Relaxed structures from a DFT study of a free-standing (111) film of 5 cation layers cut from polar orthorhombic (Pca21) HfO2; polar axis c, with 2 H2O taken up on each face per 45 Å² cell

They can include metastable forms, forms that only their symmetry keeps from distorting, and reference structures, such as a clean host or a free molecule. Many lattices were held, and may come from another functional. Learned potentials proposed many of the starting structures, and made any amorphous part.

A film (8 H, 20 Hf and 44 O atoms), relaxed in r2SCAN+rVV10:
72
Lattice="7.1084 0 0 3.5377 6.319 0 0 0 30.9" pbc="T T F"
H 3.524 3.599 6.978
H 5.875 4.37 7.204
O 3.645 4.52 7.224
H 8.548 5.915 7.581
O 6.557 4.852 7.689
H 5.308 6.101 7.88
O 1.116 0.232 8.464
O 8.767 5.999 8.518
O 3.612 2.458 8.847
Hf 3.489 4.797 9.209
O 6.956 2.503 9.322
Hf 1.855 1.754 9.611
Hf 7.105 4.619 9.618
Hf 5.234 1.5 9.702
O 8.983 3.834 10.104
O 3.373 0.283 10.274
O 5.15 4.33 10.269
O 6.514 0.093 10.626
O 1.589 1.566 11.576
O 4.695 2.022 11.558
O 7.172 4.536 11.841
Hf 3.445 0.469 12.404
Hf 5.346 3.726 12.493
O 3.365 4.449 12.474
Hf 7.084 0.261 12.616
Hf 8.763 3.414 12.639
O 6.892 2.276 13.193
O 5.371 5.772 13.169
O 5.15 0.026 13.324
O 2.896 2.039 13.658
O 5.107 3.498 14.517
O 8.201 4.008 14.488
O 7.166 0.222 14.821
Hf 6.969 2.451 15.346
O 3.354 0.102 15.437
Hf 8.88 5.689 15.482
Hf 3.529 2.242 15.618
Hf 5.184 5.355 15.574
O 3.312 4.252 16.15
O 5.371 1.424 16.161
O 1.566 2.034 16.296
O 6.424 4.009 16.621
O 4.615 5.974 17.431
O 8.648 5.482 17.501
O 3.585 2.214 17.787
Hf 3.395 4.412 18.317
Hf 1.745 1.349 18.409
O 6.875 2.073 18.421
Hf 5.153 1.036 18.552
Hf 7.045 4.209 18.603
O 8.885 3.396 19.105
O 6.827 6.233 19.068
O 5.094 3.997 19.283
O 9.974 6.002 19.568
O 1.576 1.118 20.443
O 4.573 1.615 20.425
O 7.145 4.27 20.802
Hf 3.328 0.063 21.229
O 3.222 4.06 21.387
Hf 5.265 3.339 21.49
Hf 10.551 6.237 21.461
Hf 8.651 2.935 21.566
O 6.797 1.913 21.906
O 5.219 5.435 22.035
O 8.638 6.07 22.35
O 2.796 1.547 22.609
H 8.498 5.252 22.938
H 3.501 1.954 23.17
O 4.883 3.02 23.445
O 8.303 3.783 23.378
H 7.565 3.493 23.922
H 4.398 3.705 23.915

A film (8 H, 20 Hf and 44 O atoms), relaxed in r2SCAN+rVV10:
72
Lattice="7.1084 0 0 3.5377 6.319 0 0 0 31" pbc="T T F"
H 3.523 3.603 7.021
H 5.876 4.373 7.245
O 3.64 4.525 7.265
H 8.55 5.918 7.622
O 6.558 4.856 7.73
H 5.31 6.105 7.922
O 1.117 0.237 8.505
O 8.767 6.004 8.56
O 3.613 2.463 8.888
Hf 3.489 4.803 9.251
O 6.957 2.508 9.364
Hf 5.234 1.505 9.744
Hf 1.856 1.759 9.653
Hf 7.106 4.624 9.66
O 8.983 3.839 10.146
O 3.374 0.289 10.315
O 5.15 4.335 10.311
O 6.513 0.098 10.669
O 1.59 1.569 11.618
O 4.694 2.028 11.599
O 7.173 4.543 11.881
Hf 3.445 0.475 12.446
Hf 5.348 3.731 12.532
O 3.366 4.455 12.516
Hf 7.084 0.267 12.658
Hf 8.764 3.42 12.683
O 6.892 2.283 13.232
O 5.372 5.776 13.214
O 5.15 0.034 13.366
O 2.894 2.045 13.701
O 8.197 4.017 14.528
O 5.107 3.499 14.556
O 7.167 0.23 14.863
Hf 6.968 2.456 15.389
O 3.353 0.11 15.484
Hf 8.88 5.696 15.525
Hf 5.185 5.358 15.607
Hf 3.53 2.25 15.663
O 5.371 1.429 16.207
O 3.314 4.262 16.187
O 1.566 2.05 16.338
O 6.42 4.016 16.662
O 8.65 5.477 17.543
O 4.617 5.98 17.467
O 3.58 2.227 17.83
Hf 1.752 1.342 18.444
Hf 3.393 4.428 18.358
O 6.882 2.084 18.464
Hf 5.156 1.046 18.606
Hf 7.037 4.224 18.644
O 6.846 6.238 19.121
O 8.888 3.406 19.194
O 5.09 4.02 19.314
O 9.971 6.008 19.619
O 1.587 1.132 20.459
O 4.57 1.655 20.454
O 7.122 4.256 20.846
Hf 3.368 0.071 21.316
Hf 8.651 2.922 21.466
Hf 5.258 3.364 21.534
O 3.226 4.044 21.466
Hf 10.481 6.238 21.545
O 6.824 1.938 21.962
O 5.209 5.46 22.076
O 8.614 6.037 22.338
O 2.77 1.599 22.647
H 3.452 2 23.224
H 8.33 4.798 23.229
O 4.987 3.081 23.521
O 8.246 3.804 23.458
H 7.362 3.602 23.805
H 4.511 3.78 23.979

A film (8 H, 20 Hf and 44 O atoms), relaxed in r2SCAN+rVV10:
72
Lattice="7.1084 0 0 3.5377 6.319 0 0 0 30.9" pbc="T T F"
H 3.528 3.605 7.016
H 5.875 4.378 7.243
O 3.65 4.527 7.262
H 8.554 5.922 7.617
O 6.559 4.858 7.727
H 5.312 6.109 7.918
O 1.12 0.24 8.502
O 8.771 6.006 8.555
O 3.617 2.465 8.886
Hf 3.493 4.804 9.247
O 6.96 2.51 9.361
Hf 5.238 1.505 9.74
Hf 1.859 1.761 9.65
Hf 7.109 4.626 9.656
O 8.987 3.841 10.141
O 3.378 0.29 10.312
O 5.154 4.339 10.309
O 6.518 0.099 10.665
O 1.594 1.572 11.615
O 4.7 2.029 11.596
O 7.177 4.543 11.878
Hf 3.45 0.477 12.444
Hf 5.352 3.732 12.529
O 3.37 4.456 12.513
Hf 7.088 0.268 12.656
Hf 8.768 3.421 12.68
O 6.897 2.283 13.231
O 5.377 5.777 13.211
O 5.154 0.034 13.364
O 2.899 2.046 13.698
O 8.202 4.017 14.526
O 5.111 3.501 14.553
O 7.17 0.229 14.86
Hf 6.972 2.457 15.387
O 3.357 0.11 15.481
Hf 8.884 5.695 15.523
Hf 5.188 5.358 15.605
Hf 3.534 2.25 15.66
O 5.376 1.428 16.204
O 3.317 4.261 16.186
O 1.57 2.047 16.333
O 6.427 4.017 16.659
O 8.654 5.477 17.542
O 4.618 5.979 17.464
O 3.585 2.226 17.826
Hf 1.756 1.339 18.437
Hf 3.395 4.428 18.356
O 6.886 2.083 18.46
Hf 5.16 1.046 18.604
Hf 7.044 4.224 18.644
O 6.85 6.241 19.121
O 8.894 3.399 19.192
O 5.096 4.017 19.303
O 9.967 6.005 19.622
O 1.568 1.113 20.449
O 4.571 1.662 20.451
O 7.131 4.259 20.842
Hf 3.373 0.08 21.319
Hf 8.653 2.915 21.461
Hf 5.25 3.374 21.528
O 3.231 4.05 21.457
Hf 10.507 6.236 21.542
O 6.843 1.943 21.993
O 5.226 5.441 22.08
O 8.632 6.076 22.346
O 2.724 1.589 22.636
H 3.413 2.066 23.175
H 8.419 4.853 23.188
O 8.323 3.854 23.438
O 4.836 2.897 23.456
H 5.384 2.161 23.749
H 7.48 3.707 23.884
